Relaxed structures from a DFT study of hexafluorobutadiene adsorbed on bare W(110)

They can include metastable forms and reference structures, such as a clean host or a free molecule. Learned potentials proposed many of the starting structures, and made any amorphous part.

A slab (C4F6W64), relaxed in r2SCAN+rVV10 with the first 32 atoms held:
74
Lattice="10.9511 0 0 -3.6504 10.3248 0 0 0 28" pbc="T T F"
W 0.913 1.291 5
W 3.65 1.291 5
W 6.388 1.291 5
W 9.126 1.291 5
W 0 3.872 5
W 2.738 3.872 5
W 5.476 3.872 5
W 8.213 3.872 5
W -0.913 6.453 5
W 1.825 6.453 5
W 4.563 6.453 5
W 7.301 6.453 5
W -1.825 9.034 5
W 0.913 9.034 5
W 3.65 9.034 5
W 6.388 9.034 5
W 0 0 7.235
W 2.738 0 7.235
W 5.476 0 7.235
W 8.213 0 7.235
W -0.913 2.581 7.235
W 1.825 2.581 7.235
W 4.563 2.581 7.235
W 7.301 2.581 7.235
W -1.825 5.162 7.235
W 0.913 5.162 7.235
W 3.65 5.162 7.235
W 6.388 5.162 7.235
W -2.738 7.744 7.235
W 0 7.744 7.235
W 2.738 7.744 7.235
W 5.476 7.744 7.235
W 0.903 1.283 9.476
W 3.643 1.287 9.48
W 6.379 1.298 9.473
W 9.126 1.296 9.478
W 2.733 3.841 9.469
W 0.009 3.864 9.495
W 5.487 3.878 9.462
W 8.214 3.876 9.474
W -0.906 6.445 9.48
W 1.819 6.444 9.472
W 4.566 6.489 9.464
W 7.295 6.461 9.493
W -1.827 9.028 9.477
W 0.918 9.03 9.47
W 3.656 9.044 9.475
W 6.395 9.039 9.481
W 5.47 0.002 11.637
W 8.207 0.016 11.622
W -0.912 2.579 11.636
W 7.284 2.583 11.64
W 6.411 5.133 11.644
W -1.818 5.16 11.643
W 3.669 5.155 11.558
W 0.007 7.747 11.639
W 8.207 7.74 11.642
W -0.912 10.301 11.619
W 7.294 10.32 11.637
W 4.559 2.55 11.731
W 1.812 2.567 11.692
W 0.908 5.199 11.685
W 5.473 7.741 11.702
W 2.718 7.791 11.708
C 3.09 5.647 13.638
C 3.797 3.113 13.707
C 3.344 7.137 13.7
C 4.037 4.598 13.767
F 2.32 2.865 13.855
F 4.81 7.362 13.876
F 1.725 5.395 14.008
F 5.245 4.857 14.385
F 4.293 2.49 14.798
F 2.834 7.691 14.825

A slab (C4F6W64), relaxed in r2SCAN+rVV10 with the first 32 atoms held:
74
Lattice="10.9511 0 0 -3.6504 10.3248 0 0 0 28" pbc="T T F"
W 0.913 1.291 5
W 3.65 1.291 5
W 6.388 1.291 5
W 9.126 1.291 5
W 0 3.872 5
W 2.738 3.872 5
W 5.476 3.872 5
W 8.213 3.872 5
W -0.913 6.453 5
W 1.825 6.453 5
W 4.563 6.453 5
W 7.301 6.453 5
W -1.825 9.034 5
W 0.913 9.034 5
W 3.65 9.034 5
W 6.388 9.034 5
W 0 0 7.235
W 2.738 0 7.235
W 5.476 0 7.235
W 8.213 0 7.235
W -0.913 2.581 7.235
W 1.825 2.581 7.235
W 4.563 2.581 7.235
W 7.301 2.581 7.235
W -1.825 5.162 7.235
W 0.913 5.162 7.235
W 3.65 5.162 7.235
W 6.388 5.162 7.235
W -2.738 7.744 7.235
W 0 7.744 7.235
W 2.738 7.744 7.235
W 5.476 7.744 7.235
W 0.907 1.293 9.48
W 3.644 1.292 9.467
W 6.382 1.295 9.476
W 9.124 1.28 9.472
W -0.022 3.858 9.48
W 2.729 3.878 9.479
W 5.472 3.877 9.467
W 8.211 3.864 9.483
W -0.901 6.444 9.484
W 7.314 6.446 9.474
W 1.831 6.479 9.48
W 4.558 6.458 9.48
W -1.814 9.024 9.474
W 0.919 9.039 9.483
W 3.66 9.04 9.472
W 6.392 9.032 9.471
W 5.466 0.026 11.615
W 1.846 2.561 11.643
W 4.548 2.591 11.631
W 7.273 2.582 11.615
W 3.677 5.15 11.643
W 6.398 5.164 11.64
W -2.723 7.734 11.639
W 5.487 7.745 11.628
W -0.91 10.315 11.641
W 4.566 10.323 11.615
W 7.302 10.313 11.628
W 10.028 2.538 11.679
W 0.976 5.118 11.67
W 9.108 5.182 11.729
W -0.026 7.754 11.729
W 2.776 7.768 11.678
C -1.045 4.585 13.691
C 0.804 7.201 13.691
F 9.724 2.995 13.758
F 2.241 7.902 13.758
C 0.436 4.633 13.873
C 1.253 5.788 13.873
F 0.992 3.598 14.569
F 2.414 5.609 14.566
F -1.724 4.937 14.807
F 0.246 7.723 14.807

A slab (C4F6W64), relaxed in r2SCAN+rVV10 with the first 32 atoms held:
74
Lattice="10.9511 0 0 -3.6504 10.3248 0 0 0 28" pbc="T T F"
W 0.913 1.291 5
W 3.65 1.291 5
W 6.388 1.291 5
W 9.126 1.291 5
W 0 3.872 5
W 2.738 3.872 5
W 5.476 3.872 5
W 8.213 3.872 5
W -0.913 6.453 5
W 1.825 6.453 5
W 4.563 6.453 5
W 7.301 6.453 5
W -1.825 9.034 5
W 0.913 9.034 5
W 3.65 9.034 5
W 6.388 9.034 5
W 0 0 7.235
W 2.738 0 7.235
W 5.476 0 7.235
W 8.213 0 7.235
W -0.913 2.581 7.235
W 1.825 2.581 7.235
W 4.563 2.581 7.235
W 7.301 2.581 7.235
W -1.825 5.162 7.235
W 0.913 5.162 7.235
W 3.65 5.162 7.235
W 6.388 5.162 7.235
W -2.738 7.744 7.235
W 0 7.744 7.235
W 2.738 7.744 7.235
W 5.476 7.744 7.235
W -0.014 3.855 9.449
W 0.914 1.282 9.473
W 3.653 1.288 9.471
W 6.388 1.295 9.472
W 9.126 1.297 9.478
W 2.715 3.857 9.457
W 5.459 3.885 9.495
W 8.201 3.88 9.477
W -0.902 6.445 9.479
W 1.833 6.449 9.5
W 4.549 6.464 9.503
W 7.29 6.459 9.475
W -1.811 9.029 9.477
W 0.923 9.027 9.487
W 3.663 9.047 9.468
W 6.395 9.045 9.46
W 0.01 0.006 11.623
W 2.751 0.009 11.633
W 5.487 0.011 11.635
W 8.21 0.003 11.617
W -0.907 2.59 11.611
W 1.834 2.583 11.617
W 4.553 2.584 11.641
W 7.287 2.572 11.639
W 6.393 5.122 11.638
W 9.091 5.163 11.627
W -2.729 7.742 11.604
W 0.913 5.184 11.688
W -0.015 7.776 11.713
W 2.75 7.791 11.714
W 5.489 7.766 11.674
W 3.635 5.135 11.78
C 0.574 5.97 13.639
C 2.037 5.647 13.703
C 4.33 6.089 13.698
F 5.38 7.245 13.736
C 3.019 6.772 13.764
F 0.275 7.397 13.888
F 2.232 4.641 14.648
F -0.17 5.361 14.575
F 4.75 5.418 14.779
F 2.863 7.592 14.891

A slab (C4F6W64), relaxed in r2SCAN+rVV10 with the first 32 atoms held:
74
Lattice="10.9511 0 0 -3.6504 10.3248 0 0 0 28" pbc="T T F"
W 0.913 1.291 5
W 3.65 1.291 5
W 6.388 1.291 5
W 9.126 1.291 5
W 0 3.872 5
W 2.738 3.872 5
W 5.476 3.872 5
W 8.213 3.872 5
W -0.913 6.453 5
W 1.825 6.453 5
W 4.563 6.453 5
W 7.301 6.453 5
W -1.825 9.034 5
W 0.913 9.034 5
W 3.65 9.034 5
W 6.388 9.034 5
W 0 0 7.235
W 2.738 0 7.235
W 5.476 0 7.235
W 8.213 0 7.235
W -0.913 2.581 7.235
W 1.825 2.581 7.235
W 4.563 2.581 7.235
W 7.301 2.581 7.235
W -1.825 5.162 7.235
W 0.913 5.162 7.235
W 3.65 5.162 7.235
W 6.388 5.162 7.235
W -2.738 7.744 7.235
W 0 7.744 7.235
W 2.738 7.744 7.235
W 5.476 7.744 7.235
W -0.002 3.858 9.444
W 0.917 1.289 9.473
W 3.637 1.297 9.515
W 6.368 1.298 9.49
W 9.124 1.289 9.46
W 2.753 3.863 9.514
W 5.482 3.87 9.456
W 8.211 3.868 9.463
W -0.93 6.463 9.486
W 1.806 6.466 9.489
W 4.566 6.465 9.459
W 7.295 6.458 9.463
W -1.81 9.02 9.501
W 0.925 9.028 9.499
W 3.659 9.034 9.464
W 6.396 9.028 9.479
W 10.924 0.011 11.587
W -0.901 2.58 11.607
W 7.326 2.58 11.61
W 3.785 5.105 11.65
W 9.114 5.126 11.603
W 0.801 5.162 11.64
W 6.408 5.153 11.616
W 5.483 7.715 11.616
W 1.845 10.302 11.608
W 4.56 10.299 11.618
W 2.778 0.047 11.659
W 1.783 2.685 11.732
W 2.718 7.649 11.717
W 8.173 7.772 11.7
W 4.707 2.584 11.915
W -0.047 7.826 11.855
C 2.267 5.867 13.064
C 2.261 4.415 13.185
F 2.332 1.29 13.27
F -1.572 7.74 13.381
C 1.28 7.996 13.54
F 4.675 2.444 13.776
C 2.162 6.994 13.947
F 1.27 9.101 14.348
F 2.252 3.932 14.453
F 2.941 7.112 15.021

The free adsorbate (C4F6), relaxed in r2SCAN+rVV10:
10
C4F6
F -0.902 2.852 -0.033
C -0.055 1.851 -0.066
F 1.184 2.253 -0.207
C -0.437 0.575 0.043
F -1.754 0.33 0.139
C 0.428 -0.575 0.098
F 1.722 -0.33 0.36
C 0.063 -1.851 -0.059
F 0.899 -2.852 0.08
F -1.148 -2.254 -0.355

A slab (C4F6W64), relaxed in rev-vdW-DF2 with the first 32 atoms held:
74
Lattice="10.9873 0 0 -3.6624 10.3589 0 0 0 28.0924" pbc="T T F"
W 0.916 1.295 5.016
W 3.662 1.295 5.016
W 6.409 1.295 5.016
W 9.156 1.295 5.016
W 0 3.885 5.016
W 2.747 3.885 5.016
W 5.494 3.885 5.016
W 8.24 3.885 5.016
W -0.916 6.474 5.016
W 1.831 6.474 5.016
W 4.578 6.474 5.016
W 7.325 6.474 5.016
W -1.831 9.064 5.016
W 0.916 9.064 5.016
W 3.662 9.064 5.016
W 6.409 9.064 5.016
W 0 0 7.259
W 2.747 0 7.259
W 5.494 0 7.259
W 8.24 0 7.259
W -0.916 2.59 7.259
W 1.831 2.59 7.259
W 4.578 2.59 7.259
W 7.325 2.59 7.259
W -1.831 5.179 7.259
W 0.916 5.179 7.259
W 3.662 5.179 7.259
W 6.409 5.179 7.259
W -2.747 7.77 7.259
W 0 7.77 7.259
W 2.747 7.77 7.259
W 5.494 7.77 7.259
W 0.905 1.287 9.505
W 3.656 1.291 9.507
W 6.399 1.303 9.503
W 9.156 1.3 9.507
W 0.009 3.878 9.521
W 2.743 3.854 9.497
W 5.502 3.89 9.491
W 8.242 3.888 9.502
W -0.909 6.466 9.508
W 1.829 6.465 9.503
W 4.58 6.511 9.492
W 7.319 6.481 9.519
W -1.833 9.058 9.505
W 0.922 9.06 9.499
W 3.667 9.075 9.502
W 6.416 9.068 9.51
W 3.685 5.171 11.606
W 5.487 0.002 11.672
W 8.236 0.018 11.655
W 1.814 2.576 11.716
W 7.307 2.594 11.673
W 10.07 2.585 11.67
W -1.823 5.176 11.678
W 0.91 5.215 11.711
W 6.436 5.155 11.666
W 0.006 7.773 11.672
W 2.723 7.817 11.74
W 5.492 7.765 11.728
W 8.235 7.767 11.676
W -0.918 10.332 11.652
W 7.317 10.354 11.674
W 4.576 2.56 11.764
C 3.811 3.121 13.747
C 3.086 5.661 13.681
C 3.333 7.157 13.742
C 4.034 4.611 13.838
F 2.311 2.85 13.895
F 4.818 7.396 13.922
F 1.698 5.409 14.046
F 5.23 4.876 14.491
F 4.311 2.476 14.837
F 2.819 7.721 14.873

A slab (C4F6W64), relaxed in vdW-DF2 with the first 32 atoms held:
74
Lattice="11.2424 0 0 -3.7475 10.5994 0 0 0 28.7448" pbc="T T F"
W 0.937 1.325 5.133
W 3.747 1.325 5.133
W 6.558 1.325 5.133
W 9.369 1.325 5.133
W 0 3.975 5.133
W 2.811 3.975 5.133
W 5.622 3.975 5.133
W 8.431 3.975 5.133
W -0.937 6.625 5.133
W 1.873 6.625 5.133
W 4.684 6.625 5.133
W 7.495 6.625 5.133
W -1.874 9.274 5.133
W 0.937 9.274 5.133
W 3.747 9.274 5.133
W 6.558 9.274 5.133
W 0 0 7.428
W 2.811 0 7.428
W 5.622 0 7.428
W 8.431 0 7.428
W -0.937 2.65 7.428
W 1.873 2.65 7.428
W 4.684 2.65 7.428
W 7.495 2.65 7.428
W -1.874 5.299 7.428
W 0.937 5.299 7.428
W 3.747 5.299 7.428
W 6.558 5.299 7.428
W -2.811 7.95 7.428
W 0 7.95 7.428
W 2.811 7.95 7.428
W 5.622 7.95 7.428
W 0.922 1.317 9.71
W 3.697 1.318 9.696
W 6.534 1.339 9.726
W 9.323 1.36 9.728
W 0.029 3.956 9.743
W 2.78 3.952 9.726
W 5.631 3.958 9.745
W 8.408 3.99 9.725
W -0.91 6.607 9.731
W 1.888 6.62 9.736
W 7.499 6.662 9.726
W -1.861 9.259 9.722
W 0.952 9.262 9.72
W 3.767 9.276 9.738
W 6.568 9.284 9.72
W 4.691 6.625 9.762
W -0.002 0.05 11.865
W 2.821 0.012 11.888
W 5.637 0.008 11.914
W 8.419 0.035 11.908
W 10.291 2.653 11.876
W 9.316 5.29 11.901
W 0.003 7.96 11.909
W 4.699 2.643 11.966
W 3.691 5.309 11.952
W 6.574 5.274 11.983
W -2.747 7.913 11.98
W 2.847 8.01 12.002
W 5.655 8.05 12.038
W 1.883 2.605 12.189
W 0.926 5.317 12.156
W 7.553 2.622 12.297
C 5.214 3.936 13.432
C 5.113 6.246 13.476
C 3.981 7.084 13.605
F 7.253 8.321 13.661
F 1.863 2.651 14.107
F 0.852 5.372 14.082
F 7.773 2.527 14.199
C 5.609 5.065 14.15
F 3.473 7.226 14.903
F 6.245 5.074 15.36

A slab (C4F6W64), relaxed in rev-vdW-DF2 with the first 32 atoms held:
74
Lattice="10.9873 0 0 -3.6624 10.3589 0 0 0 28.0924" pbc="T T F"
W 0.916 1.295 5.016
W 3.662 1.295 5.016
W 6.409 1.295 5.016
W 9.156 1.295 5.016
W 0 3.885 5.016
W 2.747 3.885 5.016
W 5.494 3.885 5.016
W 8.24 3.885 5.016
W -0.916 6.474 5.016
W 1.831 6.474 5.016
W 4.578 6.474 5.016
W 7.325 6.474 5.016
W -1.831 9.064 5.016
W 0.916 9.064 5.016
W 3.662 9.064 5.016
W 6.409 9.064 5.016
W 0 0 7.259
W 2.747 0 7.259
W 5.494 0 7.259
W 8.24 0 7.259
W -0.916 2.59 7.259
W 1.831 2.59 7.259
W 4.578 2.59 7.259
W 7.325 2.59 7.259
W -1.831 5.179 7.259
W 0.916 5.179 7.259
W 3.662 5.179 7.259
W 6.409 5.179 7.259
W -2.747 7.77 7.259
W 0 7.77 7.259
W 2.747 7.77 7.259
W 5.494 7.77 7.259
W 0.921 1.291 9.501
W 3.648 1.302 9.542
W 6.388 1.303 9.517
W 9.153 1.294 9.49
W 0 3.869 9.474
W 2.762 3.877 9.54
W 5.5 3.883 9.484
W 8.239 3.882 9.49
W -0.934 6.488 9.513
W 1.809 6.489 9.514
W 4.578 6.487 9.488
W 7.317 6.48 9.493
W -1.815 9.05 9.53
W 0.926 9.057 9.527
W 3.671 9.064 9.492
W 6.416 9.057 9.508
W 10.959 0.008 11.618
W -0.906 2.588 11.642
W 7.354 2.59 11.643
W 9.136 5.142 11.636
W 1.85 10.34 11.638
W 2.793 0.05 11.697
W 3.801 5.113 11.682
W 0.794 5.194 11.667
W 6.429 5.172 11.654
W 2.724 7.676 11.747
W 5.498 7.743 11.651
W 8.193 7.799 11.731
W 4.574 10.336 11.651
W 1.794 2.704 11.768
W 4.723 2.587 11.934
W -0.049 7.856 11.892
C 2.287 5.884 13.091
C 2.242 4.429 13.22
F 2.29 1.266 13.324
F -1.586 7.756 13.428
C 1.281 8.012 13.581
F 4.689 2.458 13.812
C 2.177 7.011 13.981
F 1.258 9.121 14.401
F 2.217 3.961 14.507
F 2.959 7.128 15.067

A slab (C4F6W64), relaxed in vdW-DF2 with the first 32 atoms held:
74
Lattice="11.2424 0 0 -3.7475 10.5994 0 0 0 28.7448" pbc="T T F"
W 0.937 1.325 5.133
W 3.747 1.325 5.133
W 6.558 1.325 5.133
W 9.369 1.325 5.133
W 0 3.975 5.133
W 2.811 3.975 5.133
W 5.622 3.975 5.133
W 8.431 3.975 5.133
W -0.937 6.625 5.133
W 1.873 6.625 5.133
W 4.684 6.625 5.133
W 7.495 6.625 5.133
W -1.874 9.274 5.133
W 0.937 9.274 5.133
W 3.747 9.274 5.133
W 6.558 9.274 5.133
W 0 0 7.428
W 2.811 0 7.428
W 5.622 0 7.428
W 8.431 0 7.428
W -0.937 2.65 7.428
W 1.873 2.65 7.428
W 4.684 2.65 7.428
W 7.495 2.65 7.428
W -1.874 5.299 7.428
W 0.937 5.299 7.428
W 3.747 5.299 7.428
W 6.558 5.299 7.428
W -2.811 7.95 7.428
W 0 7.95 7.428
W 2.811 7.95 7.428
W 5.622 7.95 7.428
W 0.941 1.319 9.724
W 6.535 1.337 9.738
W 9.365 1.324 9.711
W 0 3.957 9.693
W 5.628 3.972 9.706
W 8.432 3.972 9.71
W -0.956 6.643 9.741
W 1.85 6.644 9.744
W 4.684 6.637 9.714
W 7.487 6.633 9.715
W 0.95 9.266 9.75
W 3.759 9.271 9.716
W 6.566 9.266 9.73
W 3.729 1.334 9.775
W 2.828 3.966 9.775
W -1.852 9.257 9.759
W 11.207 0.002 11.887
W -0.922 2.643 11.914
W 7.524 2.654 11.915
W 9.347 5.247 11.905
W 0.791 5.313 11.932
W 6.575 5.294 11.924
W 5.625 7.921 11.924
W 1.906 10.579 11.898
W 4.682 10.575 11.923
W 2.877 0.042 11.97
W 3.91 5.229 11.961
W 2.784 7.852 12.027
W 8.371 7.979 12.009
W 1.82 2.798 12.056
W 4.864 2.651 12.248
W -0.042 8.057 12.197
C 2.325 5.959 13.4
C 2.263 4.52 13.535
F 2.366 1.305 13.61
F -1.645 7.935 13.742
C 1.289 8.077 13.948
F 4.801 2.539 14.157
C 2.18 7.069 14.312
F 1.255 9.165 14.824
F 2.21 4.054 14.854
F 2.954 7.148 15.437
